Relaxed structures: F-43m GaN(110) on C2/m BaBiO3(111)

4 cells of GaN(110) on 1 of BaBiO3(111), with [1-10] along [1-10]; the film is strained by −3.0% and −3.7% in the plane and +2.0% along its normal. The learned potential PET-MAD placed the film on the substrate, for up to three pairs of terminations. DFT then relaxed up to 6 Å on each side of the interface, with the rest of the substrate held and the rest of the film rigid, and the same atoms of each slab alone.

The strained slab of F-43m GaN(110) alone (48 Ga and 48 N atoms), relaxed in r2SCAN+rVV10:
96
Lattice="6.1297 0 0 0.0374 8.7178 0 0 0 32" pbc="T T F"
N 2.97 1.947 7.026
N 6.035 1.947 7.026
N 2.989 6.306 7.025
N 6.054 6.306 7.025
Ga 1.438 0.99 7.266
Ga 4.503 0.99 7.266
Ga 1.456 5.349 7.266
Ga 4.521 5.349 7.266
Ga 2.978 2.972 8.666
Ga 6.043 2.972 8.666
N 1.446 4.092 8.707
N 4.511 4.092 8.707
Ga 2.996 7.331 8.666
Ga 6.061 7.331 8.666
N 1.465 8.45 8.708
N 4.53 8.45 8.708
Ga 1.436 0.792 10.34
Ga 4.501 0.792 10.34
N 2.97 1.926 10.321
N 6.034 1.926 10.321
Ga 1.454 5.151 10.34
Ga 4.519 5.151 10.34
N 2.988 6.285 10.321
N 6.053 6.285 10.321
Ga 2.977 2.965 11.941
Ga 6.042 2.965 11.941
N 1.446 4.098 11.948
N 4.511 4.098 11.948
Ga 2.996 7.324 11.941
Ga 6.061 7.324 11.941
N 1.465 8.457 11.948
N 4.53 8.457 11.948
Ga 1.435 0.788 13.563
Ga 4.5 0.788 13.563
N 2.969 1.92 13.563
N 6.034 1.92 13.563
Ga 1.454 5.147 13.563
Ga 4.519 5.147 13.563
N 2.988 6.279 13.563
N 6.053 6.279 13.563
Ga 2.977 2.967 15.185
Ga 6.042 2.967 15.185
N 1.446 4.099 15.185
N 4.511 4.099 15.185
Ga 2.995 7.326 15.185
Ga 6.06 7.326 15.185
N 1.465 8.458 15.185
N 4.529 8.458 15.185
Ga 1.435 0.788 16.807
Ga 4.5 0.788 16.807
N 2.969 1.92 16.807
N 6.034 1.92 16.807
Ga 1.454 5.147 16.807
Ga 4.519 5.147 16.807
N 2.988 6.279 16.807
N 6.053 6.279 16.807
Ga 2.977 2.967 18.429
Ga 6.042 2.967 18.429
N 1.446 4.099 18.429
N 4.511 4.099 18.429
Ga 2.995 7.326 18.429
Ga 6.06 7.326 18.429
N 1.465 8.458 18.429
N 4.529 8.458 18.429
Ga 1.435 0.788 20.051
Ga 4.5 0.788 20.051
N 2.969 1.92 20.051
N 6.034 1.92 20.051
Ga 1.454 5.147 20.051
Ga 4.519 5.147 20.051
N 2.988 6.279 20.051
N 6.053 6.279 20.051
Ga 2.976 2.976 21.651
Ga 6.041 2.976 21.651
N 1.446 4.109 21.675
N 4.511 4.109 21.675
Ga 2.995 7.335 21.651
Ga 6.06 7.335 21.651
N 1.465 8.467 21.675
N 4.53 8.467 21.675
Ga 1.435 0.797 23.328
Ga 4.5 0.797 23.328
N 2.969 1.915 23.282
N 6.034 1.915 23.282
Ga 1.454 5.156 23.328
Ga 4.518 5.156 23.328
N 2.988 6.274 23.282
N 6.053 6.274 23.282
Ga 2.977 3.172 24.717
Ga 6.042 3.172 24.717
Ga 2.996 7.531 24.717
Ga 6.061 7.531 24.717
N 1.446 4.125 24.965
N 4.511 4.125 24.965
N 1.464 8.484 24.965
N 4.529 8.484 24.965

The interface (16 Ba, 16 Bi, 48 Ga, 48 N and 48 O atoms), relaxed in r2SCAN+rVV10:
176
Lattice="6.1297 0 0 0.0374 8.7178 0 0 0 57.6" pbc="T T F"
O 5.198 4.206 7.244
O 1.384 8.537 7.19
Ba 0.077 1.999 8.148
Bi 3.339 4.167 8.078
Ba 0.174 6.297 8.236
O 3.271 1.897 8.278
O 3.076 6.429 8.44
Bi 3.009 8.537 8.384
O 4.96 8.492 9.175
O 1.153 3.945 9.644
O 4.202 4.19 10.067
O 1.972 8.65 10.164
O 0.086 6.284 11.073
Ba 2.96 2.105 11.299
Bi 6.025 4.185 11.261
Ba 2.962 6.267 11.292
Bi 6.055 8.528 11.287
O 5.798 2.1 11.506
O 1.617 4.171 12.509
O 4.225 8.228 12.65
O 4.783 4.508 12.975
O 1.262 8.565 13.116
O 3.197 1.941 14.094
Ba 6.014 1.996 14.325
Bi 2.973 4.204 14.351
Ba 6.062 6.412 14.377
Bi 2.992 8.563 14.351
O 2.749 6.466 14.608
O 4.723 8.56 15.586
O 1.164 3.9 15.727
O 1.721 0.18 16.052
O 4.33 4.237 16.194
O 0.173 6.331 17.171
Bi 6.06 4.235 17.428
Ba 2.99 6.386 17.402
Bi 6.079 8.594 17.428
Ba 3.001 2.084 17.455
O 5.818 2.139 17.686
O 1.661 4.233 18.663
O 4.269 8.29 18.805
O 4.827 4.57 19.13
O 1.306 8.627 19.271
O 3.241 2.003 20.248
Ba 6.058 2.058 20.48
Bi 3.017 4.266 20.506
Ba 6.106 6.474 20.532
Bi 3.036 8.625 20.506
O 2.793 6.528 20.763
O 4.767 8.622 21.741
O 1.208 3.962 21.882
O 1.765 0.242 22.207
O 4.374 4.299 22.348
O 0.217 6.393 23.326
Ba 3.045 2.146 23.609
Bi 6.104 4.297 23.583
Ba 3.034 6.447 23.557
Bi 6.123 8.656 23.583
O 5.862 2.201 23.841
O 1.705 4.295 24.818
O 4.314 8.351 24.959
O 4.871 4.632 25.284
O 1.35 8.689 25.426
O 3.256 2.069 26.419
Ba 6.115 2.086 26.649
Ba 0.041 6.542 26.641
Bi 3.049 4.342 26.65
O 2.886 6.54 26.738
Bi 3.099 8.665 26.656
O 1.185 4.17 27.862
O 4.913 8.618 27.903
O 1.881 0.141 28.34
O 4.25 4.395 28.464
O 5.893 2.175 29.322
O 0.134 6.458 29.264
Bi 6.137 4.314 29.607
Ba 3.057 2.183 29.73
Ba 3.009 6.58 29.716
Bi 6.086 8.68 29.748
O 1.757 4.271 30.804
O 4.237 8.637 30.807
Ga 4.47 0.682 32.524
N 2.977 1.822 32.506
N 5.999 1.777 32.5
Ga 1.525 5.043 32.522
N 6.136 6.145 32.481
N 3.037 6.163 32.497
Ga 1.433 0.877 32.776
Ga 4.584 5.226 32.78
Ga 3.006 2.835 34.124
Ga 6.064 2.822 34.111
N 1.471 3.954 34.135
Ga 3.027 7.184 34.119
Ga 6.099 7.184 34.103
N 4.561 8.308 34.134
N 4.542 3.953 34.182
N 1.498 8.31 34.172
Ga 4.539 0.644 35.752
Ga 1.472 0.656 35.802
N 3.008 1.784 35.77
N 6.07 1.785 35.77
Ga 1.485 5.006 35.752
Ga 4.556 5.019 35.805
N 3.019 6.144 35.77
N 6.088 6.15 35.767
Ga 3.014 2.829 37.386
Ga 6.083 2.828 37.386
N 1.484 3.966 37.386
N 4.55 3.958 37.402
Ga 3.036 7.187 37.386
Ga 6.097 7.189 37.386
N 1.503 8.318 37.401
N 4.567 8.325 37.387
Ga 1.474 0.653 39.009
Ga 4.539 0.653 39.009
N 3.008 1.785 39.009
N 6.073 1.785 39.009
Ga 1.492 5.012 39.009
Ga 4.557 5.012 39.009
N 3.027 6.144 39.009
N 6.091 6.144 39.009
Ga 3.016 2.832 40.632
Ga 6.08 2.832 40.632
N 1.485 3.964 40.631
N 4.55 3.964 40.631
Ga 3.034 7.191 40.632
Ga 6.099 7.191 40.632
N 1.504 8.323 40.631
N 4.568 8.323 40.631
Ga 1.474 0.653 42.254
Ga 4.539 0.653 42.254
N 3.008 1.785 42.253
N 6.073 1.785 42.253
Ga 1.492 5.012 42.254
Ga 4.557 5.012 42.254
N 3.027 6.144 42.253
N 6.091 6.144 42.253
Ga 3.016 2.832 43.876
Ga 6.08 2.832 43.876
N 1.485 3.964 43.875
N 4.55 3.964 43.875
Ga 3.034 7.191 43.876
Ga 6.099 7.191 43.876
N 1.504 8.323 43.875
N 4.568 8.323 43.875
Ga 1.474 0.653 45.498
Ga 4.539 0.653 45.498
N 3.008 1.785 45.498
N 6.073 1.785 45.498
Ga 1.492 5.012 45.498
Ga 4.557 5.012 45.498
N 3.027 6.144 45.498
N 6.091 6.144 45.498
Ga 3.015 2.841 47.097
Ga 6.08 2.841 47.097
N 1.485 3.973 47.121
N 4.55 3.973 47.121
Ga 3.034 7.2 47.097
Ga 6.098 7.2 47.097
N 1.504 8.332 47.121
N 4.569 8.332 47.121
N 3.008 1.78 48.729
N 6.073 1.78 48.729
N 3.027 6.139 48.729
N 6.092 6.139 48.729
Ga 1.474 0.662 48.774
Ga 4.538 0.662 48.774
Ga 1.492 5.021 48.774
Ga 4.557 5.021 48.774
Ga 3.016 3.037 50.163
Ga 6.081 3.037 50.163
Ga 3.035 7.396 50.163
Ga 6.1 7.396 50.163
N 1.484 3.99 50.411
N 4.549 3.99 50.411
N 1.503 8.349 50.411
N 4.568 8.349 50.411
